Relaxed structures from a DFT study of interstitial F in amorphous In-Ga-Zn oxide (In:Ga:Zn = 2:1:1)

They can include metastable forms and reference structures, such as a clean host or a free molecule. Learned potentials proposed many of the starting structures, and made any amorphous part.

A periodic cell (FGa18In36O99Zn18, charge -1), relaxed in r2SCAN:
172
Lattice="13.0108 0 0 0 13.0108 0 0 0 13.0108" pbc="T T T"
In 12.233 0.598 0.132
O 7.323 3.368 0.191
Zn 5.192 6.348 0.246
O 5.766 10.426 0.231
Zn 8.046 5.176 0.282
O 8.942 6.926 0.266
O 11.665 6.848 0.43
Zn 4.29 3.238 0.654
O 12.846 4.052 0.727
Zn 10.542 11.06 0.723
In 1.272 10.705 0.84
O 5.352 1.377 0.866
Ga 7.17 1.682 0.93
Ga 0.205 5.84 1.077
O 6.425 7.582 1.132
O 4.543 4.972 1.368
O 3.188 9.846 1.363
Zn 11.092 3.39 1.475
O 9.622 4.719 1.45
Zn 2.442 7.908 1.541
O 0.562 8.78 1.51
Zn 1.027 2.738 1.648
O 2.912 2.411 1.744
In 3.477 0.423 1.913
O 12.839 1.12 1.996
O 12.326 11.155 1.959
O 1.707 6.206 2.134
In 10.276 6.76 2.094
Zn 5.891 10.681 2.123
O 8.23 1.713 2.42
O 9.688 11.797 2.364
O 1.889 12 2.511
O 10.365 8.869 2.565
O 12.12 5.874 2.869
Zn 12.27 9.325 2.869
O 4.753 12.092 2.94
Ga 0.09 12.559 2.882
In 8.612 3.732 2.959
O 7.555 9.912 3.024
Zn 9.419 0.463 3.146
Ga 4.986 4.92 3.132
In 7.041 7.747 3.088
O 6.532 3.92 3.198
Ga 9.367 10.241 3.315
O 10.649 3.026 3.418
O 5.125 9.358 3.435
O 0.965 3.399 3.516
O 8.617 6.381 3.494
In 3.174 10.393 3.498
O 5.411 6.606 3.828
O 2.655 8.193 3.832
In 0.878 6.825 3.914
O 3.002 0.998 4.221
Ga 2.513 2.819 4.272
In 12.211 4.208 4.266
O 3.891 4.099 4.375
O 12.687 8.382 4.564
F 1.165 10.478 4.633
O 12.822 12.805 4.638
Ga 4.188 7.708 4.696
Ga 6.346 9.882 4.79
Zn 6.566 3.14 4.924
In 4.794 12.979 4.993
O 9.642 0.586 5.148
O 8.555 3.861 5.113
O 9.88 10.614 5.093
Zn 1.764 12.645 5.206
O 6.441 1.276 5.34
Ga 8.847 5.793 5.255
O 7.603 8.604 5.292
O 3.438 11.369 5.398
O 6.432 11.554 5.451
O 0.356 5.58 5.607
O 10.628 5.773 5.572
In 10.079 2.572 5.848
In 11.33 12.032 5.789
O 5.05 8.953 5.891
Ga 0.482 9.165 6.029
O 12.016 3.092 6.078
In 7.865 12.887 6.07
O 2.258 3.039 6.168
O 4.008 6.59 6.262
O 7.629 6.165 6.527
O 5.826 3.765 6.598
In 3.808 4.499 6.59
Ga 11.926 6.365 6.685
In 8.88 9.485 6.692
O 2.164 8.983 6.82
O 12.456 10.498 6.917
O 4.253 0.505 7.049
O 1.304 13.009 7.013
In 5.987 7.426 7.104
In 0.599 3.985 7.224
In 3.882 10.231 7.171
O 12.882 7.784 7.325
O 8.73 11.482 7.495
O 11.232 0.116 7.618
In 5.544 1.951 7.656
In 2.528 1.443 7.811
O 9.18 2.929 7.79
O 10.126 8.246 7.779
O 7.227 0.691 7.966
In 7.3 4.663 7.958
O 2.301 5.287 8.037
In 2.769 7.34 7.989
O 12.032 5.195 8.214
O 7.381 8.657 8.208
In 0.727 11.559 8.282
O 3.842 3.028 8.461
O 4.581 8.501 8.483
O 0.92 2.478 8.646
O 5.76 5.92 8.608
O 5.431 11.005 8.631
Ga 10.028 12.214 8.643
Zn 12.382 1.314 8.849
In 11.845 8.925 8.76
Zn 8.767 7.375 8.925
O 2.711 10.918 8.878
Zn 7.104 12.075 9.034
Ga 8.265 1.885 9.069
O 6.638 2.977 9.183
O 8.818 5.48 9.176
In 10.344 4.07 9.302
Ga 6.136 9.373 9.447
O 10.754 10.773 9.53
O 0.328 10.06 9.717
O 9.063 0.285 9.78
In 2.88 4.165 9.889
Ga 4.196 11.755 9.884
O 0.139 12.808 9.879
O 3.295 0.425 9.999
Zn 12.828 5.922 9.973
O 2.167 7.824 9.974
O 11.328 2.363 10.081
Ga 2.113 9.662 10.321
O 7.594 10.652 10.278
Zn 5.53 6.561 10.383
O 11.969 7.607 10.483
O 1.006 4.565 10.629
O 8.65 2.849 10.672
O 9.016 8.025 10.797
O 5.746 12.62 10.778
O 3.807 5.71 10.93
O 11.197 4.968 11.027
O 6.026 8.367 11.005
In 9.556 10.021 11.035
Zn 12.229 11.324 11.047
O 3.786 10.351 11.1
In 6.633 3.639 11.224
In 1.672 0.271 11.315
In 9.622 1.255 11.648
O 4.581 3.034 11.628
In 12.537 3.398 11.621
Ga 2.596 6.917 11.575
In 10.367 6.699 11.722
In 4.626 0.977 11.845
O 6.588 5.647 11.875
O 1.546 9.489 12.086
In 7.086 11.637 12.148
O 0.735 1.836 12.244
O 10.703 12.493 12.211
O 11.33 9.877 12.267
In 12.829 8.375 12.437
O 1.07 6.622 12.507
In 7.503 8.328 12.539
O 0.457 12.018 12.473
O 7.862 0.491 12.681
O 3.762 7.74 12.847
Ga 4.168 9.604 12.755
O 3.154 12.934 12.848
O 10.936 2.267 12.92
O 8.542 10.224 12.858

A periodic cell (FGa18In36O99Zn18, charge -1), relaxed in HSE06:
172
Lattice="13.0108 0 0 0 13.0108 0 0 0 13.0108" pbc="T T T"
In 12.239 0.622 0.106
O 7.346 3.329 0.212
O 8.953 6.897 0.247
Zn 8.045 5.151 0.29
Zn 5.191 6.344 0.262
O 5.738 10.454 0.251
O 11.664 6.859 0.43
Zn 4.313 3.206 0.687
O 12.842 4.059 0.705
Zn 10.567 11.071 0.735
In 1.272 10.715 0.839
O 5.354 1.335 0.911
Ga 7.164 1.648 0.95
Ga 0.196 5.845 1.068
O 6.443 7.582 1.113
Zn 11.077 3.404 1.442
O 4.572 4.952 1.38
O 3.175 9.845 1.367
O 9.6 4.722 1.484
Zn 2.422 7.917 1.532
O 0.556 8.796 1.494
Zn 1.026 2.742 1.639
O 2.92 2.407 1.809
In 3.474 0.413 1.942
O 12.854 1.109 1.967
O 12.331 11.159 1.955
O 1.684 6.218 2.133
In 10.265 6.758 2.095
Zn 5.896 10.686 2.14
O 8.23 1.682 2.432
O 9.685 11.769 2.382
O 1.887 11.991 2.524
O 10.37 8.855 2.579
O 12.108 5.876 2.86
Zn 12.269 9.324 2.862
Ga 0.089 12.562 2.871
In 8.622 3.683 2.965
O 7.561 9.894 3.046
O 4.739 12.083 2.964
Ga 5.019 4.923 3.137
In 7.027 7.761 3.069
Zn 9.4 0.426 3.178
O 6.561 3.93 3.229
Ga 9.373 10.22 3.337
O 10.664 3.018 3.387
O 5.135 9.361 3.447
O 0.964 3.402 3.505
O 8.608 6.435 3.49
In 3.191 10.392 3.506
O 5.41 6.622 3.807
O 2.663 8.193 3.833
In 0.868 6.834 3.904
O 3.01 0.994 4.237
Ga 2.535 2.82 4.208
In 12.208 4.201 4.227
O 3.905 4.101 4.357
O 12.717 8.396 4.559
O 12.807 12.785 4.624
Ga 4.192 7.708 4.695
F 1.194 10.482 4.66
Ga 6.348 9.884 4.809
Zn 6.58 3.127 4.949
In 4.801 12.979 5.008
O 8.581 3.861 5.103
O 9.904 10.61 5.109
O 9.624 0.591 5.175
Ga 8.827 5.805 5.234
Zn 1.762 12.621 5.195
O 6.454 1.257 5.314
O 7.608 8.633 5.336
O 3.464 11.36 5.414
O 6.445 11.559 5.453
O 0.333 5.59 5.576
O 10.598 5.828 5.564
In 11.344 12.021 5.803
In 10.074 2.568 5.853
O 5.045 8.949 5.892
O 11.994 3.123 6.042
Ga 0.49 9.165 6.042
O 2.256 3.073 6.122
In 7.848 12.903 6.099
O 4.027 6.586 6.254
In 3.808 4.507 6.547
O 7.577 6.136 6.484
O 5.805 3.745 6.614
Ga 11.914 6.38 6.657
In 8.879 9.514 6.711
O 2.169 8.961 6.833
O 12.489 10.512 6.927
O 4.252 0.561 7.039
O 1.322 12.998 7.007
In 6.004 7.442 7.095
In 0.581 4.007 7.166
In 3.878 10.217 7.18
O 12.845 7.8 7.313
O 8.727 11.502 7.504
O 11.244 0.093 7.622
In 2.505 1.498 7.701
In 5.523 1.973 7.721
O 9.201 2.905 7.79
O 10.119 8.306 7.81
O 7.205 0.707 7.992
In 7.269 4.684 7.959
O 2.293 5.31 7.987
In 2.81 7.342 7.99
O 12.028 5.205 8.178
O 7.381 8.653 8.216
In 0.746 11.574 8.295
O 3.807 3.037 8.466
O 4.587 8.508 8.472
O 0.916 2.506 8.572
O 5.762 5.953 8.601
O 5.427 10.998 8.65
Ga 10.031 12.218 8.653
Zn 12.396 1.324 8.85
In 11.853 8.943 8.762
Zn 8.779 7.381 8.928
O 2.714 10.907 8.883
Ga 8.275 1.893 9.073
O 8.829 5.474 9.11
Zn 7.094 12.082 9.059
O 6.649 3.012 9.189
In 10.356 4.088 9.258
Ga 6.145 9.366 9.45
O 10.753 10.785 9.552
O 0.331 10.07 9.711
O 9.075 0.295 9.783
In 2.806 4.204 9.814
Zn 12.796 5.933 9.939
Ga 4.196 11.737 9.906
O 0.159 12.821 9.879
O 11.344 2.413 10.037
O 2.185 7.824 9.969
O 3.318 0.393 10.066
Ga 2.11 9.656 10.322
O 7.606 10.645 10.281
Zn 5.523 6.531 10.395
O 11.974 7.624 10.484
O 0.971 4.578 10.605
O 8.626 2.811 10.695
O 9.038 8.015 10.8
O 5.753 12.593 10.812
O 3.774 5.683 10.903
O 11.175 4.983 11.001
O 6.047 8.346 10.998
In 9.56 10.008 11.037
O 3.78 10.335 11.113
Zn 12.239 11.325 11.051
In 1.679 0.279 11.328
In 6.637 3.598 11.256
In 12.513 3.409 11.596
Ga 2.595 6.91 11.569
In 9.579 1.23 11.681
O 4.645 2.97 11.691
In 10.388 6.707 11.727
In 4.631 0.929 11.886
O 6.578 5.608 11.881
O 1.529 9.505 12.082
O 0.719 1.851 12.207
In 7.084 11.597 12.155
O 10.704 12.509 12.237
O 11.328 9.88 12.265
In 12.83 8.383 12.437
O 1.073 6.637 12.51
In 7.522 8.287 12.515
O 0.459 12.033 12.477
O 7.853 0.446 12.712
O 3.76 7.735 12.838
Ga 4.163 9.601 12.77
O 8.522 10.181 12.839
O 10.929 2.272 12.886
O 3.13 12.956 12.893
